Relaxed structures from a DFT study of these cases:
- SrZrO3 (Pnma)
- perovskite SrZrO3; stress-free
- ilmenite-type SrZrO3; stress-free
- 4H hexagonal SrZrO3; stress-free
- defect-pyrochlore SrZrO3; stress-free

They can include metastable forms, forms that only their symmetry keeps from distorting, and reference structures, such as a clean host or a free molecule. Many lattices were held, and may come from another functional. Learned potentials proposed many of the starting structures, and made any amorphous part.

A crystal, started in the ilmenite structure (SrZrO3), relaxed in PBEsol with the lattice free:
{"group": "R-3", "cell": {"a": 5.662, "c": 15.913}, "sites": [["O", "18f", 0.0169, 0.6112, 0.9255], ["Sr", "6c", 0, 0, 0.1341], ["Zr", "6c", 0, 0, 0.3472]]}

A crystal, started in the ilmenite structure (SrZrO3), loosely relaxed in r2SCAN+rVV10 with the lattice free:
{"group": "R-3", "cell": {"a": 5.679, "c": 15.945}, "sites": [["O", "18f", 0.0165, 0.611, 0.9256], ["Sr", "6c", 0, 0, 0.1341], ["Zr", "6c", 0, 0, 0.3474]]}

A crystal, started in the ilmenite structure (SrZrO3), loosely relaxed in LDA with the lattice free:
{"group": "R-3", "cell": {"a": 5.62, "c": 15.714}, "sites": [["O", "18f", 0.0179, 0.6117, 0.9251], ["Sr", "6c", 0, 0, 0.1341], ["Zr", "6c", 0, 0, 0.3475]]}

A crystal, started in the hexagonal perovskite structure (SrZrO3), relaxed in PBEsol with the lattice free:
{"group": "P31c", "cell": {"a": 5.867, "c": 10.08}, "sites": [["O", "6c", 0.0038, 0.4071, 0.5132], ["O", "6c", 0.0996, 0.7212, 0.2633], ["Sr", "2a", 0, 0, 0.4114], ["Sr", "2b", "1/3", "2/3", 0.7284], ["Zr", "2b", "1/3", "2/3", 0.112], ["Zr", "2b", "1/3", "2/3", 0.4019]]}

A crystal, started in the hexagonal perovskite structure (SrZrO3), loosely relaxed in r2SCAN+rVV10 with the lattice free:
{"group": "P31c", "cell": {"a": 5.882, "c": 10.087}, "sites": [["O", "6c", 0.003, 0.4082, 0.512], ["O", "6c", 0.1017, 0.7245, 0.2628], ["Sr", "2a", 0, 0, 0.4141], ["Sr", "2b", "1/3", "2/3", 0.7313], ["Zr", "2b", "1/3", "2/3", 0.1118], ["Zr", "2b", "1/3", "2/3", 0.4017]]}

A crystal, started in the hexagonal perovskite structure (SrZrO3), loosely relaxed in LDA with the lattice free:
{"group": "P31c", "cell": {"a": 5.814, "c": 9.996}, "sites": [["O", "6c", 0.0044, 0.4046, 0.5134], ["O", "6c", 0.0987, 0.721, 0.2631], ["Sr", "2a", 0, 0, 0.4112], ["Sr", "2b", "1/3", "2/3", 0.728], ["Zr", "2b", "1/3", "2/3", 0.1119], ["Zr", "2b", "1/3", "2/3", 0.4024]]}

A crystal, started in the pyrochlore structure (SrZrO3), relaxed in PBEsol with the lattice free:
{"group": "I4_122", "cell": {"a": 7.306, "c": 10.803}, "sites": [["O", "8c", 0, 0, 0.2805], ["O", "8d", 0.2327, 0.2327, 0], ["O", "8e", 0.1537, 0.6537, 0.75], ["Sr", "8f", 0.0378, 0.75, 0.125], ["Zr", "8f", 0.0403, 0.25, 0.625]]}

A crystal, started in the pyrochlore structure (SrZrO3), loosely relaxed in r2SCAN+rVV10 with the lattice free:
{"group": "I4_122", "cell": {"a": 7.314, "c": 10.849}, "sites": [["O", "8c", 0, 0, 0.2812], ["O", "8d", 0.2321, 0.2321, 0], ["O", "8e", 0.1535, 0.6535, 0.75], ["Sr", "8f", 0.0407, 0.75, 0.125], ["Zr", "8f", 0.0412, 0.25, 0.625]]}

A crystal, started in the pyrochlore structure (SrZrO3), loosely relaxed in LDA with the lattice free:
{"group": "I4_122", "cell": {"a": 7.18, "c": 10.743}, "sites": [["O", "8c", 0, 0, 0.2793], ["O", "8d", 0.2243, 0.2243, 0], ["O", "8e", 0.1484, 0.6484, 0.75], ["Sr", "8f", 0.0468, 0.75, 0.125], ["Zr", "8f", 0.0466, 0.25, 0.625]]}
